Relaxed surfaces of InGaO2 (R-3m)

Miller indices refer to the conventional cell with roughly a = 3.0 Å, c = 19.7 Å. A slab's termination, or an adsorbate's site, needn't be the most stable one. Unless it was free, the lattice is the bulk crystal's, which may come from another functional.

A (10-11) slab (12 Ga, 12 In and 24 O atoms), relaxed in r2SCAN+rVV10 with the first 22 atoms held:
48
Lattice="5.9567 0 0 -1.4892 6.5709 0 0 0 29.683" pbc="T T F"
O 0 2.903 12.284
O 2.978 2.903 12.284
In 0 0.675 12.578
In 2.978 0.675 12.578
O 1.489 5.018 12.872
O 4.468 5.018 12.872
Ga 0 4.129 13.857
Ga 2.978 4.129 13.857
O 1.489 3.24 14.841
O 4.468 3.24 14.841
In 1.489 1.012 15.135
In 4.468 1.012 15.135
O 0 5.356 15.43
O 2.978 5.356 15.43
Ga 1.489 4.467 16.414
Ga 4.468 4.467 16.414
O 0 3.578 17.399
O 2.978 3.578 17.399
In 0 1.35 17.693
In 2.978 1.35 17.693
O 1.489 5.693 17.987
O 4.468 5.693 17.987
In 1.49 5.842 6.671
In 4.472 5.853 6.708
O 4.471 3.931 7.691
O 1.487 3.975 7.708
O -0.002 0.346 8.565
Ga -0.005 3.426 8.786
Ga 2.986 3.503 8.795
O 1.503 2.54 9.758
O 4.457 2.534 9.775
In 1.578 0.315 9.896
In 4.35 0.33 9.867
O -0.007 4.674 10.298
O 2.988 4.697 10.314
Ga 1.486 3.782 11.313
Ga 4.471 3.793 11.318
Ga 2.98 4.718 18.876
Ga -0.002 4.849 18.934
O 1.545 4.044 19.986
O 4.408 4.046 19.996
In 1.463 1.744 20.378
O 0.002 6.093 20.516
In 4.473 1.818 20.691
Ga 1.338 5.113 21.566
Ga 4.61 5.139 21.564
O 2.969 5.877 21.739
O -0.01 4.547 22.635

A (0 1 -1 11) slab (14 Ga, 14 In and 28 O atoms), relaxed in r2SCAN+rVV10:
56
Lattice="5.9567 0 0 1.4892 11.4841 0 0 0 24.5821" pbc="T T F"
In 5.98 1.891 6.453
O 4.53 3.305 7.54
O 1.427 3.367 7.542
Ga 2.963 4.606 8.01
Ga 5.948 4.668 8.1
O 1.492 5.829 8.191
O 4.439 5.805 8.152
In 3.075 10.912 8.272
In 5.995 9.73 8.534
O 2.907 1.145 9.034
O 6.016 1.16 8.957
Ga 4.446 2.418 9.307
Ga 1.487 2.5 9.386
O 2.987 3.712 9.72
O 5.936 3.71 9.778
In 1.515 7.287 9.864
In 4.437 7.255 9.877
O 5.956 10.633 10.499
O 2.966 10.66 10.469
Ga 2.973 0.432 10.92
Ga 5.951 0.424 10.913
O 4.47 1.679 11.147
O 1.471 1.698 11.208
In 2.969 5.097 11.539
In 5.952 5.129 11.514
O 1.48 8.5 11.887
O 4.463 8.5 11.894
Ga 2.972 9.769 12.257
Ga 5.951 9.775 12.307
O 1.486 11.044 12.677
O 4.46 11.044 12.67
In 1.482 2.931 13.05
In 4.465 2.963 13.025
O 2.964 6.381 13.417
O 5.963 6.362 13.356
Ga 4.461 7.627 13.644
Ga 1.483 7.636 13.651
O 2.967 8.911 14.065
O 5.957 8.884 14.095
In 2.997 0.805 14.687
In 5.919 0.773 14.7
O 4.447 4.348 14.844
O 1.498 4.35 14.786
Ga 5.947 5.56 15.178
Ga 2.988 5.642 15.257
O 4.527 6.915 15.53
O 1.418 6.9 15.607
In 2.928 9.814 16.03
In 5.848 8.632 16.292
O 5.942 2.231 16.373
O 2.995 2.255 16.412
Ga 1.487 3.392 16.464
Ga 4.471 3.454 16.554
O 6.007 4.693 17.022
O 2.904 4.755 17.024
In 1.454 6.169 18.111

A (01-12) slab (6 Ga, 6 In and 12 O atoms), relaxed in r2SCAN+rVV10:
24
Lattice="2.9784 0 0 0 6.7376 0 0 0 27.9565" pbc="T T F"
O 0 3.195 7.156
In 0 5.396 7.554
Ga 1.489 2.204 7.817
O 0 0.894 8.24
O 1.489 2.59 9.717
Ga 0 1.377 10.226
In 1.489 4.799 10.184
O 1.489 0.204 10.803
O 0 1.927 12.16
Ga 1.489 0.742 12.735
In 0 4.104 12.711
O 0 6.278 13.3
O 1.489 1.273 14.656
Ga 0 0.071 15.222
In 1.489 3.446 15.245
O 1.489 5.623 15.796
O 0 0.609 17.154
Ga 1.489 6.173 17.73
In 0 2.752 17.773
O 0 4.96 18.239
O 1.489 6.656 19.716
Ga 0 5.346 20.14
In 1.489 2.154 20.403
O 1.489 4.355 20.8

A (01-18) slab (7 Ga, 7 In and 14 O atoms), relaxed in r2SCAN+rVV10:
28
Lattice="2.9784 0 0 0 9.4735 0 0 0 25.2666" pbc="T T F"
In 1.489 8.998 6.717
O 0 1.407 7.173
O 0 4.004 7.318
Ga 1.489 2.879 7.458
In 0 5.834 8.754
O 1.489 9.156 8.898
Ga 0 0.993 9.186
O 1.489 2.285 9.284
O 0 7.224 10.67
In 1.489 3.981 10.841
Ga 1.489 8.505 10.811
O 0 0.376 11.006
O 1.489 5.42 12.526
In 0 1.983 12.633
Ga 0 6.719 12.633
O 1.489 8.019 12.741
O 0 3.589 14.261
In 1.489 9.458 14.426
Ga 1.489 4.934 14.456
O 0 6.215 14.597
O 1.489 1.68 15.982
Ga 0 2.972 16.08
O 1.489 4.283 16.369
In 0 7.605 16.512
Ga 1.489 1.086 17.808
O 0 9.435 17.948
O 0 2.558 18.094
In 1.489 4.441 18.549

A (10-11) slab (12 Ga, 12 In and 24 O atoms), relaxed in r2SCAN+rVV10:
48
Lattice="5.9567 0 0 -1.4892 6.5709 0 0 0 29.683" pbc="T T F"
In -0.004 5.747 6.563
O 4.547 4.248 7.422
O 1.406 4.25 7.421
Ga 2.975 3.754 8.379
Ga 0 3.543 8.523
O 1.52 2.622 9.37
O 4.438 2.613 9.361
In 1.492 0.397 9.554
In 4.467 0.42 9.675
O 2.981 4.754 10.023
O -0.002 4.717 10.066
Ga 1.495 3.813 11.006
Ga 4.462 3.819 11.008
O -0.001 2.919 11.972
O 2.98 2.932 11.963
In 0.009 0.682 12.25
In 2.969 0.676 12.248
O 1.491 5.025 12.586
O 4.466 5.027 12.589
Ga 0 4.134 13.56
Ga 2.979 4.14 13.565
O 1.491 3.24 14.536
O 4.466 3.243 14.541
In 1.489 1.011 14.842
In 4.468 1.014 14.841
O 0.002 5.353 15.142
O 2.977 5.355 15.147
Ga 1.489 4.456 16.118
Ga 4.468 4.462 16.123
O 0.002 3.569 17.094
O 2.976 3.571 17.097
In -0.009 1.343 17.433
In 2.988 1.349 17.435
O 1.488 5.664 17.72
O 4.469 5.677 17.711
Ga 0.006 4.776 18.675
Ga 2.973 4.783 18.677
O 4.47 3.879 19.617
O 1.487 3.842 19.66
In 1.49 1.605 20.007
In 4.465 1.628 20.129
O 0.029 5.983 20.322
O 2.948 5.974 20.313
Ga 4.467 5.053 21.16
Ga 1.492 4.842 21.304
O -0.08 4.348 22.261
O 3.062 4.346 22.262
In 4.472 2.849 23.12

A (0 2 -2 13) slab (22 Ga, 22 In and 44 O atoms), relaxed in r2SCAN+rVV10:
88
Lattice="2.9784 0 0 0 34.3324 0 0 0 25.1177" pbc="T T F"
In 1.489 34.11 6.874
O 0 4.258 7.082
O 0 1.643 7.165
Ga 1.489 3.169 7.326
In 0 15.736 7.527
In 1.489 24.51 8.003
O 0 29.005 8.046
O 1.489 11.957 8.123
O 1.489 9.425 8.198
O 0 26.394 8.215
In 0 6.291 8.321
Ga 0 10.709 8.299
Ga 1.489 27.917 8.322
O 1.489 0.08 9.031
O 0 17.315 8.98
O 0 19.856 9.055
Ga 0 1.418 9.209
O 1.489 2.71 9.189
Ga 1.489 18.707 9.233
In 0 31.037 9.252
In 1.489 13.701 9.392
O 0 7.706 10.145
Ga 1.489 9.015 10.098
O 0 10.363 10.234
O 1.489 24.904 10.155
O 1.489 27.528 10.198
Ga 0 26.237 10.269
In 0 21.659 10.426
In 1.489 4.568 10.569
O 1.489 15.517 10.958
Ga 0 16.816 10.998
O 0 32.636 10.965
Ga 1.489 33.931 10.995
O 0 0.957 11.07
O 1.489 18.14 11.058
In 1.489 29.429 11.515
In 0 12.079 11.583
Ga 0 7.419 12.128
O 1.489 8.713 12.109
O 0 23.242 12.142
O 1.489 6.11 12.166
Ga 1.489 24.521 12.169
O 0 25.862 12.161
In 0 2.705 12.559
In 1.489 19.871 12.559
Ga 1.489 15.221 12.949
O 0 13.881 12.956
O 0 16.5 12.975
O 1.489 31.03 13.009
Ga 0 32.324 12.99
O 1.489 33.632 12.951
In 0 27.663 13.535
In 1.489 10.313 13.602
O 0 4.454 14.048
Ga 1.489 5.812 14.122
O 1.489 21.603 14.06
Ga 0 22.927 14.12
O 0 7.107 14.152
O 1.489 24.226 14.159
In 1.489 0.843 14.549
In 0 18.084 14.692
Ga 0 13.505 14.849
O 1.489 12.214 14.919
O 0 29.38 14.884
O 1.489 14.839 14.963
Ga 1.489 30.728 15.019
O 0 32.037 14.973
In 1.489 26.041 15.725
O 1.489 2.7 15.928
Ga 0 3.992 15.909
In 0 8.705 15.866
Ga 1.489 21.035 15.884
O 1.489 5.33 16.087
O 0 19.886 16.063
O 0 22.428 16.138
Ga 1.489 11.826 16.796
Ga 0 29.033 16.818
In 0 33.451 16.797
O 0 13.348 16.903
O 1.489 30.318 16.92
O 1.489 27.785 16.995
O 0 10.738 17.072
In 1.489 15.233 17.114
In 0 24.006 17.591
Ga 1.489 2.242 17.792
O 0 1.152 18.036
O 0 3.767 17.952
In 1.489 5.632 18.244

A (0 2 -2 13) slab (22 Ga, 22 In and 44 O atoms), relaxed in r2SCAN+rVV10:
88
Lattice="2.9784 0 0 0 34.3324 0 0 0 25.1177" pbc="T T F"
In 1.489 34.203 6.824
O 0 1.725 7.141
O 0 4.34 7.088
Ga 1.489 3.249 7.323
In 0 15.679 7.572
In 1.489 24.485 7.97
O 0 28.993 7.996
O 1.489 11.922 8.169
O 0 26.385 8.17
O 1.489 9.387 8.259
Ga 1.489 27.902 8.273
In 0 6.324 8.398
Ga 0 10.682 8.351
O 1.489 0.136 8.985
O 0 17.28 9.002
O 0 19.822 9.053
Ga 0 1.469 9.185
O 1.489 2.764 9.179
Ga 1.489 18.675 9.242
In 0 31.026 9.201
In 1.489 13.665 9.458
O 1.489 24.902 10.117
O 0 7.7 10.216
Ga 1.489 9.012 10.172
Ga 0 26.231 10.226
O 1.489 27.525 10.152
O 0 10.348 10.288
In 0 21.645 10.394
In 1.489 4.574 10.617
O 0 32.663 10.906
Ga 1.489 33.953 10.943
O 0 0.983 11.038
O 1.489 15.502 10.991
Ga 0 16.802 11.024
O 1.489 18.126 11.073
In 1.489 29.417 11.463
In 0 12.077 11.635
O 0 23.242 12.114
Ga 1.489 24.521 12.132
O 0 25.862 12.119
O 1.489 6.102 12.218
Ga 0 7.412 12.2
O 1.489 8.704 12.177
In 0 2.705 12.559
In 1.489 19.871 12.559
O 1.489 31.038 12.94
Ga 0 32.33 12.917
O 1.489 33.641 12.9
O 0 13.88 12.999
Ga 1.489 15.222 12.986
O 0 16.5 13.004
In 0 27.665 13.482
In 1.489 10.326 13.655
O 1.489 21.616 14.045
O 0 4.427 14.079
Ga 0 22.941 14.093
O 1.489 24.24 14.126
Ga 1.489 5.789 14.175
O 0 7.08 14.212
In 1.489 0.836 14.5
In 0 18.097 14.724
O 0 29.394 14.83
Ga 0 13.511 14.892
Ga 1.489 30.731 14.946
O 0 32.043 14.902
O 1.489 12.218 14.965
O 1.489 14.841 15
In 1.489 26.077 15.66
O 1.489 2.646 15.939
Ga 0 3.941 15.932
In 0 8.717 15.917
Ga 1.489 21.068 15.875
O 1.489 5.274 16.132
O 0 19.92 16.065
O 0 22.462 16.115
In 0 33.419 16.719
Ga 1.489 11.841 16.845
Ga 0 29.061 16.767
O 0 13.357 16.947
O 1.489 27.821 16.949
O 1.489 30.356 16.859
O 0 10.75 17.121
In 1.489 15.257 17.148
In 0 24.063 17.546
Ga 1.489 2.161 17.794
O 0 1.07 18.03
O 0 3.685 17.977
In 1.489 5.539 18.294

A (1 2 -3 14) slab (13 Ga, 13 In and 26 O atoms), relaxed in r2SCAN+rVV10:
52
Lattice="7.88 0 0 0 7.9458 0 0 0 24.5554" pbc="T T F"
O 7.503 1.623 7.169
In 6.58 7.525 7.537
O 4.535 3.662 7.61
In 1.646 6.905 7.614
Ga 6.044 2.624 7.655
O 4.957 1.106 8.037
Ga 3.363 2.332 8.399
O 1.736 3.252 8.544
O 2.206 0.726 8.675
In 4.455 5.732 8.763
Ga 0.544 1.819 8.991
O 6.725 2.763 9.437
O 7.286 0.177 9.533
In 1.71 5.016 9.858
Ga 5.588 1.146 9.981
O 3.927 2.161 10.232
O 4.475 7.52 10.377
In 6.746 4.754 10.534
Ga 2.79 0.576 10.681
O 1.122 1.619 10.945
O 1.68 6.978 11.15
Ga 0.017 0.058 11.449
In 3.992 4.077 11.46
O 6.2 1.063 11.806
O 6.766 6.455 11.959
In 1.126 3.48 12.278
Ga 5.066 7.453 12.278
O 3.365 0.506 12.597
O 3.931 5.898 12.75
In 6.14 2.884 13.095
Ga 2.234 6.902 13.106
O 0.571 7.928 13.405
O 1.129 5.341 13.611
Ga 7.342 6.385 13.874
In 3.385 2.206 14.022
O 5.657 7.386 14.178
O 6.204 4.8 14.324
Ga 4.543 5.814 14.575
In 0.542 1.944 14.697
O 2.846 6.783 15.022
O 3.406 4.198 15.118
Ga 1.708 5.141 15.564
In 5.677 1.228 15.792
O 0.046 6.234 15.88
O 0.515 3.709 16.012
Ga 6.769 4.629 16.156
O 5.174 5.854 16.519
In 0.606 0.056 16.942
O 5.597 3.298 16.945
Ga 4.088 4.337 16.9
In 3.551 7.381 17.018
O 2.629 5.338 17.386
